Relaxed point defects in CaLa2SnN (P4/mmm)

Each is one defect in a periodic cell, named by the atoms that it adds and removes. Nearby atoms may have rearranged, and its site needn't be the most stable one. Unless it was free, the lattice is the bulk crystal's, which may come from another functional.

One La vacancy (Ca12La23N12Sn12), relaxed in r2SCAN+rVV10:
59
Lattice="10.1543 0 0 0 10.1543 0 0 0 14.764" pbc="T T T"
Ca 5.077 0.01 0.014
Ca 5.077 5.067 0.014
Sn 2.564 7.616 0.041
Sn 7.59 7.616 0.041
Ca 0 0.318 0.069
Ca 0 4.759 0.069
N 5.077 0.014 2.461
La 2.422 0.186 2.461
La 7.732 0.186 2.461
La 5.077 2.539 2.461
La 2.422 4.891 2.461
La 7.732 4.891 2.461
N 5.077 5.063 2.461
N 0 5.21 2.461
La 0 7.616 2.461
La 5.077 7.616 2.461
N 0 10.022 2.461
Ca 5.077 0.01 4.907
Ca 0 0.318 4.853
Ca 0 4.759 4.853
Ca 5.077 5.067 4.907
Sn 2.564 7.616 4.88
Sn 7.59 7.616 4.88
Sn 2.618 2.539 4.984
Sn 7.536 2.539 4.984
La 0 7.616 7.156
La 5.077 7.616 7.33
N 0 0.003 7.366
La 2.534 -0.001 7.359
La 7.62 -0.001 7.359
N 0 5.074 7.366
La 2.534 5.078 7.359
N 5.077 5.09 7.391
La 7.62 5.078 7.359
N 5.077 10.141 7.391
La 5.077 2.539 7.464
La 0 2.539 7.578
Sn 2.553 2.539 9.843
Sn 7.601 2.539 9.843
Ca 5.077 5.147 9.843
Ca 0 5.266 9.843
Sn 2.53 7.616 9.843
Sn 7.624 7.616 9.843
Ca 0 9.965 9.843
Ca 5.077 10.084 9.843
La 0 2.539 12.108
La 5.077 2.539 12.222
N 0 0.003 12.32
La 2.534 -0.001 12.326
La 7.62 -0.001 12.326
N 0 5.074 12.32
La 2.534 5.078 12.326
N 5.077 5.09 12.294
La 7.62 5.078 12.326
N 5.077 10.141 12.294
La 5.077 7.616 12.356
La 0 7.616 12.53
Sn 2.618 2.539 14.702
Sn 7.536 2.539 14.702

One N vacancy (Ca12La24N11Sn12), relaxed in r2SCAN+rVV10:
59
Lattice="10.1543 0 0 0 10.1543 0 0 0 14.764" pbc="T T T"
Sn 2.537 2.537 0
Sn 7.617 2.537 0
Sn 2.537 7.617 0
Sn 7.617 7.617 0
La 2.613 0 2.461
N 5.077 0 2.461
La 7.541 0 2.461
La 0 2.613 2.461
La 5.077 2.56 2.461
N 0 5.077 2.461
La 2.56 5.077 2.461
N 5.077 5.077 2.461
La 7.594 5.077 2.461
La 0 7.541 2.461
La 5.077 7.594 2.461
Ca 5.077 0 4.934
Sn 2.537 2.537 4.921
Sn 7.617 2.537 4.921
Ca 0 5.077 4.934
Ca 5.077 5.077 4.929
Sn 2.537 7.617 4.921
Sn 7.617 7.617 4.921
Ca 0 0 5.014
N 0 0 7.397
La 2.549 0 7.397
N 5.077 0 7.386
La 7.606 0 7.397
La 0 2.549 7.397
La 5.077 2.543 7.38
N 0 5.077 7.386
La 2.543 5.077 7.38
N 5.077 5.077 7.387
La 7.612 5.077 7.38
La 0 7.606 7.397
La 5.077 7.612 7.38
Ca 0 0 9.843
Ca 5.077 0 9.843
Sn 2.542 2.542 9.843
Sn 7.612 2.542 9.843
Ca 0 5.077 9.843
Ca 5.077 5.077 9.843
Sn 2.542 7.612 9.843
Sn 7.612 7.612 9.843
N 0 0 12.288
La 2.549 0 12.288
N 5.077 0 12.3
La 7.606 0 12.288
La 0 2.549 12.288
La 5.077 2.543 12.305
N 0 5.077 12.3
La 2.543 5.077 12.305
N 5.077 5.077 12.298
La 7.612 5.077 12.305
La 0 7.606 12.288
La 5.077 7.612 12.305
Ca 0 0 14.671
Ca 5.077 0 14.752
Ca 0 5.077 14.752
Ca 5.077 5.077 14.757
